Relaxed structures: Ba2SiS4

In Ba2SiS4, every Si atom was replaced by Ge or Sn. Each began in the structure of Ba2SiS4, and the atoms and the lattice relaxed within its symmetry.

Ba2SiS4 (Ama2), relaxed in r2SCAN-L (VASP):
{"group": "Ama2", "cell": {"a": 10.102, "b": 10.599, "c": 7.372}, "sites": [["Ba", "4a", 0, 0, 0.9998], ["Ba", "4b", 0.25, 0.1788, 0.4481], ["S", "4b", 0.25, 0.0993, 0.8348], ["S", "4b", 0.25, 0.4157, 0.7478], ["S", "8c", 0.076, 0.2916, 0.1262], ["Si", "4b", 0.25, 0.2793, 0.9635]]}

Ba2GeS4 (Ama2), relaxed in r2SCAN (our DFT code):
{"group": "Ama2", "cell": {"a": 10.248, "b": 10.709, "c": 7.471}, "sites": [["Ba", "4a", 0, 0, 0.9979], ["Ba", "4b", 0.25, 0.1812, 0.4486], ["Ge", "4b", 0.25, 0.2786, 0.9637], ["S", "4b", 0.25, 0.0927, 0.829], ["S", "4b", 0.25, 0.4201, 0.7431], ["S", "8c", 0.0711, 0.2877, 0.1321]]}

Ba2GeS4 (Ama2), relaxed in PBEsol (our DFT code):
{"group": "Ama2", "cell": {"a": 10.1, "b": 10.526, "c": 7.378}, "sites": [["Ba", "4a", 0, 0, 0.9991], ["Ba", "4b", 0.25, 0.1831, 0.4481], ["Ge", "4b", 0.25, 0.2781, 0.964], ["S", "4b", 0.25, 0.0889, 0.8262], ["S", "4b", 0.25, 0.4218, 0.7397], ["S", "8c", 0.0678, 0.2869, 0.1346]]}

Ba2GeS4 (Ama2), relaxed in r2SCAN-L (VASP):
{"group": "Ama2", "cell": {"a": 10.198, "b": 10.653, "c": 7.443}, "sites": [["Ba", "4a", 0, 0, 0.9979], ["Ba", "4b", 0.25, 0.1814, 0.4483], ["Ge", "4b", 0.25, 0.2786, 0.964], ["S", "4b", 0.25, 0.0915, 0.8278], ["S", "4b", 0.25, 0.4209, 0.7419], ["S", "8c", 0.0697, 0.2875, 0.1333]]}

Ba2SnS4 (Ama2), relaxed in r2SCAN (our DFT code):
{"group": "Ama2", "cell": {"a": 10.407, "b": 10.847, "c": 7.62}, "sites": [["Ba", "4a", 0, 0, 0.9922], ["Ba", "4b", 0.25, 0.1863, 0.4508], ["S", "4b", 0.25, 0.0803, 0.8159], ["S", "4b", 0.25, 0.4313, 0.7345], ["S", "8c", 0.0609, 0.2793, 0.145], ["Sn", "4b", 0.25, 0.2784, 0.9631]]}

Ba2SnS4 (Ama2), relaxed in PBEsol (our DFT code):
{"group": "Ama2", "cell": {"a": 10.265, "b": 10.636, "c": 7.508}, "sites": [["Ba", "4a", 0, 0, 0.9925], ["Ba", "4b", 0.25, 0.1883, 0.4507], ["S", "4b", 0.25, 0.0763, 0.8134], ["S", "4b", 0.25, 0.4333, 0.7302], ["S", "8c", 0.0577, 0.2788, 0.148], ["Sn", "4b", 0.25, 0.2784, 0.9637]]}

Ba2SnS4 (Ama2), relaxed in r2SCAN-L (VASP):
{"group": "Ama2", "cell": {"a": 10.365, "b": 10.788, "c": 7.585}, "sites": [["Ba", "4a", 0, 0, 0.9918], ["Ba", "4b", 0.25, 0.1865, 0.4507], ["S", "4b", 0.25, 0.0794, 0.8151], ["S", "4b", 0.25, 0.4322, 0.7332], ["S", "8c", 0.0599, 0.2793, 0.1461], ["Sn", "4b", 0.25, 0.2787, 0.9634]]}

Ba2SnS4 (Ama2), relaxed in r2SCAN+D3(BJ) (our DFT code):
{"group": "Ama2", "cell": {"a": 10.337, "b": 10.719, "c": 7.585}, "sites": [["Ba", "4a", 0, 0, 0.9924], ["Ba", "4b", 0.25, 0.1881, 0.4511], ["S", "4b", 0.25, 0.0796, 0.815], ["S", "4b", 0.25, 0.4333, 0.7341], ["S", "8c", 0.0594, 0.2815, 0.1451], ["Sn", "4b", 0.25, 0.2794, 0.9637]]}

Ba2GeS4 (Ama2), held on the lattice of Ba2SiS4, relaxed in r2SCAN (our DFT code):
{"group": "Ama2", "cell": {"a": 10.152, "b": 10.656, "c": 7.409}, "sites": [["Ba", "4a", 0, 0, 0.9981], ["Ba", "4b", 0.25, 0.1822, 0.4481], ["Ge", "4b", 0.25, 0.2803, 0.9642], ["S", "4b", 0.25, 0.0937, 0.829], ["S", "4b", 0.25, 0.4216, 0.7418], ["S", "8c", 0.0692, 0.2902, 0.1326]]}

Ba2GeS4 (Ama2), held on the lattice of Ba2SiS4, relaxed in PBEsol (our DFT code):
{"group": "Ama2", "cell": {"a": 9.996, "b": 10.486, "c": 7.327}, "sites": [["Ba", "4a", 0, 0, 0.9994], ["Ba", "4b", 0.25, 0.184, 0.4476], ["Ge", "4b", 0.25, 0.2796, 0.9645], ["S", "4b", 0.25, 0.09, 0.8257], ["S", "4b", 0.25, 0.4233, 0.7391], ["S", "8c", 0.0657, 0.2891, 0.1351]]}

Ba2GeS4 (Ama2), held on the lattice of Ba2SiS4, relaxed in r2SCAN-L (VASP):
{"group": "Ama2", "cell": {"a": 10.102, "b": 10.598, "c": 7.372}, "sites": [["Ba", "4a", 0, 0, 0.9988], ["Ba", "4b", 0.25, 0.1825, 0.4479], ["Ge", "4b", 0.25, 0.2792, 0.9641], ["S", "4b", 0.25, 0.0914, 0.8273], ["S", "4b", 0.25, 0.422, 0.741], ["S", "8c", 0.0678, 0.2893, 0.1337]]}
